Relaxed structures: Fm-3m KCl(100) on Pmn21 Cu2ZnSiS4(010)

7 cells of KCl(100) on 3 of Cu2ZnSiS4(010), with [013] along [101]; the film is strained by +1.8% and −4.0% in the plane and +0.5% along its normal. The learned potential PET-MAD placed the film on the substrate, for up to three pairs of terminations. DFT then relaxed up to 6 Å on each side of the interface, with the rest of the substrate held and the rest of the film rigid, and the same atoms of each slab alone.

The interface (42 Cl, 36 Cu, 42 K, 72 S, 18 Si and 18 Zn atoms), relaxed in r2SCAN+rVV10:
228
Lattice="6.0986 7.283 0 -12.1971 7.283 0 0 0 50.4" pbc="T T F"
S 0.712 1.728 7.357
S -5.385 5.562 7.356
S 0.714 5.562 7.356
S -5.386 9.011 7.357
S 0.712 9.011 7.357
S -5.385 12.845 7.356
Cu -3.313 5.462 8.049
Cu 2.786 5.462 8.049
Cu -9.411 9.102 8.046
Cu -3.312 9.102 8.046
Cu 2.787 9.102 8.046
Cu -3.313 12.745 8.049
Si -12.122 7.286 8.441
S -8.183 7.283 8.376
Si -6.024 7.286 8.441
S -2.085 7.283 8.376
Si 0.075 7.286 8.441
S 4.014 7.283 8.376
Zn -5.965 3.647 8.579
Zn 0.134 3.647 8.579
Zn -5.965 10.93 8.579
S -2.246 3.641 8.718
S -8.345 10.924 8.718
S -2.246 10.924 8.718
S -11.442 7.287 10.491
Zn -9.102 7.285 10.536
S -5.343 7.287 10.491
Zn -3.004 7.285 10.536
S 0.755 7.287 10.491
Zn 3.095 7.285 10.536
Si -3.001 3.643 10.719
Si -9.099 10.927 10.719
Si -3.001 10.927 10.719
S -5.14 3.643 10.76
S 0.959 3.643 10.76
S -5.14 10.926 10.76
Cu -0.006 1.79 11.675
S -2.27 1.902 11.738
S -8.369 5.387 11.736
S -2.27 5.387 11.736
S 3.828 5.387 11.736
Cu -6.105 5.499 11.673
Cu -0.006 5.499 11.673
Cu -6.104 9.073 11.675
Cu -0.006 9.073 11.675
S -8.369 9.184 11.738
S -2.27 9.184 11.738
Cu -6.105 12.782 11.673
S 0.771 1.729 13.835
S -5.328 5.554 13.835
S 0.771 5.554 13.835
S -5.328 9.012 13.835
S 0.771 9.012 13.835
S -5.328 12.837 13.835
Cu -3.067 1.84 13.879
Cu -3.067 5.443 13.879
Cu 3.031 5.443 13.879
Cu -9.166 9.123 13.879
Cu -3.067 9.123 13.879
Cu -3.067 12.726 13.879
S -8.194 7.283 14.818
S -2.095 7.283 14.818
S 4.004 7.283 14.818
Si -12.152 7.283 14.882
Si -6.053 7.283 14.882
Si 0.045 7.283 14.882
Zn -6.061 3.642 15.001
S -2.297 3.642 15.049
Zn 0.038 3.642 15.001
S -8.395 10.925 15.049
Zn -6.061 10.925 15.001
S -2.297 10.925 15.049
S -11.445 7.283 16.896
Zn -9.11 7.283 16.944
S -5.346 7.283 16.896
Zn -3.012 7.283 16.944
S 0.752 7.283 16.896
Zn 3.087 7.283 16.944
S -5.144 3.642 17.127
Si -3.004 3.642 17.063
S 0.954 3.641 17.127
Si -9.103 10.925 17.063
S -5.144 10.925 17.127
Si -3.004 10.925 17.063
Cu -0.018 1.802 18.066
S -2.279 1.913 18.109
S -8.377 5.371 18.109
S -2.279 5.37 18.109
S 3.82 5.37 18.109
Cu -6.117 5.481 18.066
Cu -0.018 5.481 18.066
Cu -6.117 9.085 18.066
Cu -0.018 9.085 18.066
S -8.377 9.195 18.109
S -2.279 9.195 18.109
Cu -6.117 12.764 18.066
S 0.769 1.741 20.218
S -5.329 5.54 20.21
S 0.766 5.529 20.218
S -5.328 9.037 20.219
S 0.763 9.003 20.228
S -5.33 12.835 20.237
Cu -3.072 5.436 20.258
Cu 3.024 5.447 20.255
Cu -9.172 9.117 20.257
Cu -3.067 9.126 20.266
Cu 3.017 9.121 20.254
Cu -3.072 12.724 20.264
S -8.194 7.283 21.188
Si -6.054 7.286 21.226
S -2.101 7.275 21.18
S 4.005 7.286 21.168
Si -12.153 7.301 21.269
Si 0.038 7.254 21.26
Zn -6.071 3.63 21.399
S -2.301 3.632 21.408
Zn 0.029 3.634 21.429
S -8.411 10.926 21.403
Zn -6.075 10.938 21.427
S -2.311 10.927 21.442
S -5.292 7.286 23.238
Zn -2.923 7.249 23.34
S 0.752 7.199 23.28
Zn -9.079 7.295 23.336
Zn 3.096 7.306 23.288
S -11.43 7.352 23.292
Si -2.958 3.633 23.444
Si -9.12 10.935 23.427
S -5.133 3.634 23.548
Si -2.961 10.928 23.489
S 0.934 3.61 23.556
S -5.127 10.948 23.6
Cu -6.33 5.452 23.89
Cu -6.322 9.123 23.895
Cu -0.203 9.083 23.927
Cu -6.321 12.773 23.959
Cu -0.087 1.815 24.516
S -2.34 1.9 24.497
S -2.296 5.345 24.506
S -8.419 5.392 24.548
Cu -0.033 5.427 24.523
S 3.748 5.39 24.473
S -8.42 9.222 24.501
S -2.319 9.173 24.527
Cl 0.703 5.631 26.799
Cl 0.171 1.464 26.887
K 3.462 7.199 27.25
K -9.445 10.37 27.318
K -1.922 4.006 27.351
K -6.152 5.051 27.426
K -1.032 8.237 27.442
K -5.216 9.296 27.407
K -4.224 13.392 27.356
Cl -3.601 6.668 27.531
Cl -7.773 7.694 27.53
Cl 1.599 9.693 27.493
Cl -6.86 11.952 27.526
Cl -2.646 10.822 27.675
Cl 3.459 7.18 30.42
K -0.009 1.43 30.474
Cl 2.554 3.053 30.451
Cl -1.727 4.022 30.463
K 0.842 5.633 30.492
K 1.698 9.786 30.545
Cl -4.383 13.462 30.532
Cl -6.121 5.081 30.574
K -3.534 6.657 30.558
K -7.846 7.694 30.556
Cl -0.887 8.171 30.553
Cl -5.255 9.264 30.571
K -2.645 10.82 30.627
K -6.967 11.852 30.555
Cl -0.024 1.448 33.658
K -1.767 4.049 33.658
K -6.123 5.09 33.658
Cl 0.847 5.61 33.658
Cl -3.509 6.65 33.658
K 3.461 7.17 33.658
Cl -7.865 7.691 33.658
K -0.895 8.211 33.658
K -5.252 9.251 33.658
Cl 1.718 9.771 33.658
K -9.608 10.292 33.658
Cl -2.638 10.812 33.658
Cl -6.994 11.852 33.658
K -4.38 13.413 33.658
K -0.024 1.448 36.793
Cl -1.767 4.049 36.793
Cl -6.123 5.09 36.793
K 0.847 5.61 36.793
K -3.509 6.65 36.793
Cl 3.461 7.17 36.793
K -7.865 7.691 36.793
Cl -0.895 8.211 36.793
Cl -5.252 9.251 36.793
K 1.718 9.771 36.793
Cl -9.608 10.292 36.793
K -2.638 10.812 36.793
K -6.994 11.852 36.793
Cl -4.38 13.413 36.793
Cl -0.019 1.455 39.923
K -1.76 4.056 39.924
K -6.116 5.096 39.924
Cl 0.852 5.617 39.923
Cl -3.504 6.657 39.923
K 3.467 7.177 39.924
Cl -7.86 7.698 39.923
K -0.889 8.217 39.924
K -5.245 9.258 39.924
Cl 1.723 9.779 39.923
K -9.601 10.298 39.924
Cl -2.633 10.819 39.923
Cl -6.989 11.859 39.923
K -4.374 13.419 39.924
K -0.025 1.454 43.027
K 0.846 5.616 43.027
K -3.51 6.656 43.027
K -7.867 7.697 43.027
K 1.717 9.777 43.027
K -2.639 10.818 43.027
K -6.995 11.858 43.027
Cl -1.768 4.056 43.051
Cl -6.124 5.096 43.051
Cl 3.459 7.177 43.051
Cl -0.897 8.217 43.051
Cl -5.253 9.258 43.051
Cl -9.609 10.298 43.051
Cl -4.382 13.42 43.051

The strained slab of Fm-3m KCl(100) alone (42 Cl and 42 K atoms), relaxed in r2SCAN+rVV10:
84
Lattice="6.0986 7.283 0 -12.1971 7.283 0 0 0 28.8" pbc="T T F"
Cl -0.029 1.457 6.573
K -1.765 4.058 6.603
K -6.122 5.099 6.612
Cl 0.847 5.622 6.571
Cl -3.509 6.663 6.582
K 3.458 7.181 6.592
Cl -7.867 7.7 6.58
K -0.898 8.222 6.616
K -5.256 9.262 6.615
Cl 1.715 9.79 6.577
K -9.614 10.305 6.601
Cl -2.639 10.822 6.593
Cl -6.995 11.858 6.578
K -4.377 13.421 6.605
K -0.021 1.443 9.699
Cl -1.767 4.051 9.707
Cl -6.123 5.092 9.713
K 0.849 5.614 9.699
K -3.508 6.65 9.707
Cl 3.46 7.173 9.704
K -7.865 7.691 9.71
Cl -0.896 8.213 9.713
Cl -5.252 9.252 9.714
K 1.72 9.775 9.707
Cl -9.607 10.294 9.706
K -2.638 10.814 9.715
K -6.992 11.852 9.706
Cl -4.379 13.415 9.71
Cl -0.025 1.444 12.835
K -1.767 4.045 12.835
K -6.123 5.085 12.835
Cl 0.846 5.606 12.835
Cl -3.51 6.646 12.835
K 3.46 7.166 12.835
Cl -7.866 7.687 12.835
K -0.896 8.207 12.835
K -5.252 9.247 12.835
Cl 1.718 9.767 12.835
K -9.608 10.288 12.835
Cl -2.639 10.808 12.835
Cl -6.995 11.848 12.835
K -4.381 13.409 12.835
K -0.025 1.444 15.971
Cl -1.767 4.045 15.971
Cl -6.123 5.085 15.971
K 0.846 5.606 15.971
K -3.51 6.646 15.971
Cl 3.46 7.166 15.971
K -7.866 7.687 15.971
Cl -0.896 8.207 15.971
Cl -5.252 9.247 15.971
K 1.718 9.767 15.971
Cl -9.608 10.288 15.971
K -2.639 10.808 15.971
K -6.995 11.848 15.971
Cl -4.381 13.409 15.971
Cl -0.02 1.451 19.101
K -1.761 4.051 19.102
K -6.117 5.092 19.102
Cl 0.852 5.613 19.101
Cl -3.505 6.653 19.101
K 3.466 7.173 19.102
Cl -7.861 7.694 19.101
K -0.89 8.213 19.102
K -5.246 9.254 19.102
Cl 1.723 9.774 19.101
K -9.602 10.294 19.102
Cl -2.633 10.815 19.101
Cl -6.989 11.855 19.101
K -4.375 13.415 19.102
K -0.026 1.45 22.205
Cl -1.769 4.052 22.229
Cl -6.125 5.092 22.229
K 0.845 5.612 22.205
K -3.511 6.652 22.205
Cl 3.459 7.173 22.229
K -7.867 7.692 22.205
Cl -0.897 8.213 22.229
Cl -5.253 9.254 22.229
K 1.716 9.773 22.205
Cl -9.61 10.294 22.229
K -2.64 10.814 22.205
K -6.996 11.854 22.205
Cl -4.382 13.415 22.229
